Relaxed structures: F-43m AlP(110) on R-3m KLaO2(0001)

6 cells of AlP(110) on 10 of KLaO2(0001), with [1-1-2] along [1-100]; the film is strained by −2.2% and −4.1% in the plane and +2.2% along its normal. The learned potential PET-MAD placed the film on the substrate, for up to three pairs of terminations. DFT then relaxed up to 6 Å on each side of the interface, with the rest of the substrate held and the rest of the film rigid, and the same atoms of each slab alone.

The interface (60 Al, 30 K, 30 La, 60 O and 60 P atoms), relaxed in r2SCAN+rVV10:
240
Lattice="-5.5549 -3.2071 0 9.2582 -16.0357 0 0 0 53.76" pbc="T T F"
K 5.389 -16.133 7.309
K 3.538 -12.926 7.309
K 1.686 -9.719 7.309
K -0.166 -6.512 7.309
K -2.017 -3.305 7.309
O 5.442 -13.961 8.872
O 3.59 -10.754 8.872
O 1.739 -7.547 8.872
O -0.113 -4.34 8.872
O -1.964 -1.133 8.872
O 3.761 -17.07 9.067
O 1.909 -13.863 9.067
O 0.058 -10.656 9.067
O -1.794 -7.449 9.067
O -3.646 -4.242 9.067
La 7.411 -14.961 10.011
La 5.559 -11.754 10.011
La 3.707 -8.546 10.011
La 1.856 -5.339 10.011
La 0.004 -2.132 10.011
La 5.539 -18.179 10.251
La 3.687 -14.972 10.251
La 1.835 -11.765 10.251
La -0.016 -8.558 10.251
La -1.868 -5.351 10.251
O 7.345 -12.865 11.307
O 5.494 -9.658 11.307
O 3.642 -6.451 11.307
O 1.79 -3.244 11.307
O -0.061 -0.036 11.307
O 5.597 -16.009 11.386
O 3.746 -12.802 11.386
O 1.894 -9.595 11.386
O 0.042 -6.388 11.386
O -1.809 -3.181 11.386
K 3.703 -17.105 13.212
K 1.852 -13.898 13.212
K 5.555 -13.898 13.212
K 0 -10.691 13.212
K 3.703 -10.691 13.212
K -1.852 -7.483 13.212
K 1.852 -7.483 13.212
K -3.703 -4.276 13.212
K 0 -4.276 13.212
K -1.852 -1.069 13.212
O 3.703 -14.967 15.097
O 7.407 -14.967 15.097
O 1.852 -11.759 15.097
O 5.555 -11.759 15.097
O 0 -8.552 15.097
O 3.703 -8.552 15.097
O -1.852 -5.345 15.097
O 1.852 -5.345 15.097
O -3.703 -2.138 15.097
O 0 -2.138 15.097
La 5.555 -16.036 16.295
La 3.703 -12.829 16.295
La 7.407 -12.829 16.295
La 1.852 -9.621 16.295
La 5.555 -9.621 16.295
La 0 -6.414 16.295
La 3.703 -6.414 16.295
La -1.852 -3.207 16.295
La 1.852 -3.207 16.295
La 0 0 16.295
O 3.703 -17.105 17.494
O 1.852 -13.898 17.494
O 5.555 -13.898 17.494
O 0 -10.691 17.494
O 3.703 -10.691 17.494
O -1.852 -7.483 17.494
O 1.852 -7.483 17.494
O -3.703 -4.276 17.494
O 0 -4.276 17.494
O -1.852 -1.069 17.494
K 3.703 -14.967 19.378
K 7.407 -14.967 19.378
K 1.852 -11.759 19.378
K 5.555 -11.759 19.378
K 0 -8.552 19.378
K 3.703 -8.552 19.378
K -1.852 -5.345 19.378
K 1.852 -5.345 19.378
K -3.703 -2.138 19.378
K 0 -2.138 19.378
O 5.502 -16.058 21.187
O 3.651 -12.852 21.201
O 1.8 -9.657 21.193
O -0.05 -6.444 21.182
O -1.901 -3.238 21.179
O 3.776 -19.199 21.282
O 1.923 -15.988 21.3
O 0.066 -12.786 21.305
O -1.781 -9.588 21.288
O -3.635 -6.374 21.283
La 5.564 -13.885 22.333
La 3.709 -10.683 22.343
La 1.858 -7.48 22.321
La 0.01 -4.272 22.315
La -1.84 -1.063 22.308
La 3.696 -17.106 22.589
La 1.849 -13.897 22.623
La -0.017 -10.698 22.584
La -1.86 -7.488 22.598
La -3.712 -4.282 22.581
O 7.338 -15.013 23.483
O 5.48 -11.799 23.511
O 3.612 -8.594 23.509
O 1.772 -5.39 23.49
O -0.078 -2.182 23.483
O 3.844 -14.88 23.71
O 1.976 -11.686 23.714
O 0.116 -8.467 23.681
O -1.715 -5.276 23.692
O -3.571 -2.07 23.673
K 5.745 -15.972 25.279
K 1.915 -9.542 25.311
K 0.209 -6.294 25.321
K -1.69 -3.131 25.288
K 3.929 -12.652 25.375
P 1.124 -14.759 28.244
P -3.51 -6.736 28.236
P 4.531 -16.347 28.31
P 3.302 -9.929 28.299
P -0.082 -8.315 28.256
P -1.339 -1.876 28.315
Al 5.483 -9.731 28.931
Al 0.848 -1.712 28.939
Al 6.689 -16.124 29.021
Al 3.271 -14.567 28.989
Al 2.077 -8.118 28.983
Al -1.358 -6.548 28.973
Al 4.105 -17.353 30.408
Al 6.247 -12.516 30.378
Al 2.858 -10.932 30.399
Al -0.518 -9.317 30.372
Al 1.622 -4.505 30.367
Al -1.768 -2.916 30.399
P 7.378 -14.559 30.546
P 3.97 -12.986 30.514
P 0.579 -11.382 30.504
P 2.757 -6.55 30.519
P -0.656 -4.973 30.507
P -4.044 -3.373 30.516
P 4.586 -16.216 32.437
P 1.184 -14.611 32.427
P 3.348 -9.8 32.431
P -0.042 -8.2 32.423
P -3.443 -6.604 32.423
P -1.279 -1.786 32.432
Al 6.861 -15.776 32.495
Al 3.462 -14.173 32.488
Al 0.07 -12.565 32.483
Al 2.234 -7.751 32.483
Al -1.165 -6.156 32.484
Al -4.556 -4.557 32.489
Al 4.088 -17.361 34.439
P 7.372 -14.587 34.439
P 3.977 -12.983 34.439
Al 6.248 -12.551 34.439
P 0.583 -11.38 34.439
Al 2.854 -10.947 34.439
Al -0.541 -9.344 34.439
P 2.743 -6.569 34.439
P -0.652 -4.966 34.439
Al 1.619 -4.533 34.439
P -4.046 -3.362 34.439
Al -1.776 -2.929 34.439
P 4.595 -16.191 36.413
Al 6.865 -15.758 36.413
P 1.2 -14.587 36.413
Al 3.471 -14.154 36.413
Al 0.076 -12.551 36.413
P 3.36 -9.776 36.413
P -0.034 -8.173 36.413
Al 2.236 -7.74 36.413
P -3.429 -6.569 36.413
Al -1.158 -6.136 36.413
Al -4.553 -4.533 36.413
P -1.269 -1.759 36.413
Al 4.088 -17.361 38.387
P 7.372 -14.587 38.386
P 3.977 -12.983 38.386
Al 6.248 -12.551 38.387
P 0.583 -11.38 38.386
Al 2.854 -10.947 38.387
Al -0.541 -9.344 38.387
P 2.743 -6.569 38.386
P -0.652 -4.966 38.386
Al 1.619 -4.533 38.387
P -4.046 -3.362 38.386
Al -1.776 -2.929 38.387
P 4.595 -16.191 40.36
Al 6.865 -15.758 40.36
P 1.2 -14.587 40.36
Al 3.471 -14.154 40.36
Al 0.076 -12.551 40.36
P 3.36 -9.776 40.36
P -0.034 -8.173 40.36
Al 2.236 -7.74 40.36
P -3.429 -6.569 40.36
Al -1.158 -6.136 40.36
Al -4.553 -4.533 40.36
P -1.269 -1.759 40.36
Al 4.077 -17.379 42.303
Al 6.238 -12.568 42.303
Al 2.843 -10.965 42.303
Al -0.552 -9.361 42.303
Al 1.609 -4.551 42.303
Al -1.786 -2.947 42.303
P 7.359 -14.609 42.352
P 3.965 -13.005 42.352
P 0.57 -11.402 42.352
P 2.73 -6.591 42.352
P -0.665 -4.987 42.352
P -4.059 -3.384 42.352
P 4.588 -16.182 44.265
P 1.193 -14.579 44.265
P 3.353 -9.768 44.265
P -0.041 -8.164 44.265
P -3.436 -6.561 44.265
P -1.276 -1.75 44.265
Al 6.858 -15.746 44.391
Al 3.464 -14.143 44.391
Al 0.069 -12.539 44.391
Al 2.229 -7.728 44.391
Al -1.166 -6.125 44.391
Al -4.56 -4.521 44.391
Al 3.913 -17.726 45.846
Al 6.074 -12.915 45.846
Al 2.679 -11.312 45.846
Al -0.716 -9.708 45.846
Al 1.444 -4.897 45.846
Al -1.95 -3.294 45.846
P 7.295 -14.736 46.48
P 3.9 -13.132 46.48
P 0.506 -11.529 46.48
P 2.666 -6.718 46.48
P -0.729 -5.115 46.48
P -4.123 -3.511 46.48

The strained slab of F-43m AlP(110) alone (60 Al and 60 P atoms), relaxed in r2SCAN+rVV10:
120
Lattice="-5.5549 -3.2071 0 9.2582 -16.0357 0 0 0 32" pbc="T T F"
P 4.52 -16.352 6.891
P 1.126 -14.748 6.891
P 3.286 -9.937 6.892
P -0.109 -8.334 6.892
P -3.504 -6.73 6.892
P -1.343 -1.919 6.892
Al 6.701 -16.121 7.521
Al 3.306 -14.518 7.521
Al 5.467 -9.707 7.521
Al 2.072 -8.104 7.521
Al -1.323 -6.5 7.521
Al 0.837 -1.689 7.521
Al 4.089 -17.348 8.99
Al 6.249 -12.537 8.99
Al 2.855 -10.933 8.991
Al -0.54 -9.33 8.991
Al 1.62 -4.519 8.991
Al -1.774 -2.915 8.991
P 7.368 -14.585 9.117
P 3.973 -12.982 9.117
P 0.579 -11.379 9.117
P 2.739 -6.568 9.117
P -0.656 -4.964 9.117
P -4.051 -3.361 9.117
P 4.58 -16.221 11.037
P 1.185 -14.618 11.037
P 3.346 -9.807 11.037
P -0.049 -8.204 11.037
P -3.444 -6.6 11.037
P -1.283 -1.789 11.037
Al 6.859 -15.775 11.09
Al 3.464 -14.171 11.09
Al 0.069 -12.568 11.09
Al 2.229 -7.757 11.09
Al -1.165 -6.154 11.09
Al -4.56 -4.55 11.09
Al 4.085 -17.364 13.043
P 7.369 -14.589 13.043
P 3.974 -12.986 13.043
Al 6.245 -12.553 13.043
P 0.579 -11.382 13.043
Al 2.85 -10.95 13.043
Al -0.544 -9.346 13.043
P 2.74 -6.572 13.043
P -0.655 -4.968 13.043
Al 1.616 -4.535 13.043
P -4.05 -3.365 13.043
Al -1.779 -2.932 13.043
P 4.591 -16.193 15.016
Al 6.862 -15.76 15.017
P 1.197 -14.589 15.016
Al 3.467 -14.157 15.017
Al 0.073 -12.553 15.017
P 3.357 -9.779 15.016
P -0.038 -8.175 15.016
Al 2.233 -7.742 15.017
P -3.433 -6.572 15.016
Al -1.162 -6.139 15.017
Al -4.556 -4.535 15.017
P -1.272 -1.761 15.016
Al 4.085 -17.364 16.99
P 7.369 -14.589 16.99
P 3.974 -12.986 16.99
Al 6.245 -12.553 16.99
P 0.579 -11.382 16.99
Al 2.85 -10.95 16.99
Al -0.544 -9.346 16.99
P 2.74 -6.572 16.99
P -0.655 -4.968 16.99
Al 1.616 -4.535 16.99
P -4.05 -3.365 16.99
Al -1.779 -2.932 16.99
P 4.591 -16.193 18.964
Al 6.862 -15.76 18.964
P 1.197 -14.589 18.964
Al 3.467 -14.157 18.964
Al 0.073 -12.553 18.964
P 3.357 -9.779 18.964
P -0.038 -8.175 18.964
Al 2.233 -7.742 18.964
P -3.433 -6.572 18.964
Al -1.162 -6.139 18.964
Al -4.556 -4.535 18.964
P -1.272 -1.761 18.964
Al 4.074 -17.381 20.907
Al 6.234 -12.571 20.907
Al 2.84 -10.967 20.907
Al -0.555 -9.364 20.907
Al 1.605 -4.553 20.907
Al -1.79 -2.949 20.907
P 7.356 -14.611 20.956
P 3.961 -13.008 20.956
P 0.566 -11.404 20.956
P 2.727 -6.593 20.956
P -0.668 -4.99 20.956
P -4.063 -3.386 20.956
P 4.584 -16.185 22.869
P 1.19 -14.581 22.869
P 3.35 -9.77 22.869
P -0.045 -8.167 22.869
P -3.44 -6.563 22.869
P -1.279 -1.753 22.869
Al 6.855 -15.748 22.995
Al 3.46 -14.145 22.995
Al 0.066 -12.541 22.995
Al 2.226 -7.731 22.995
Al -1.169 -6.127 22.995
Al -4.564 -4.524 22.995
Al 3.91 -17.728 24.45
Al 6.07 -12.918 24.45
Al 2.675 -11.314 24.45
Al -0.719 -9.71 24.45
Al 1.441 -4.9 24.45
Al -1.954 -3.296 24.45
P 7.292 -14.738 25.084
P 3.897 -13.135 25.084
P 0.502 -11.531 25.084
P 2.662 -6.721 25.084
P -0.732 -5.117 25.084
P -4.127 -3.513 25.084
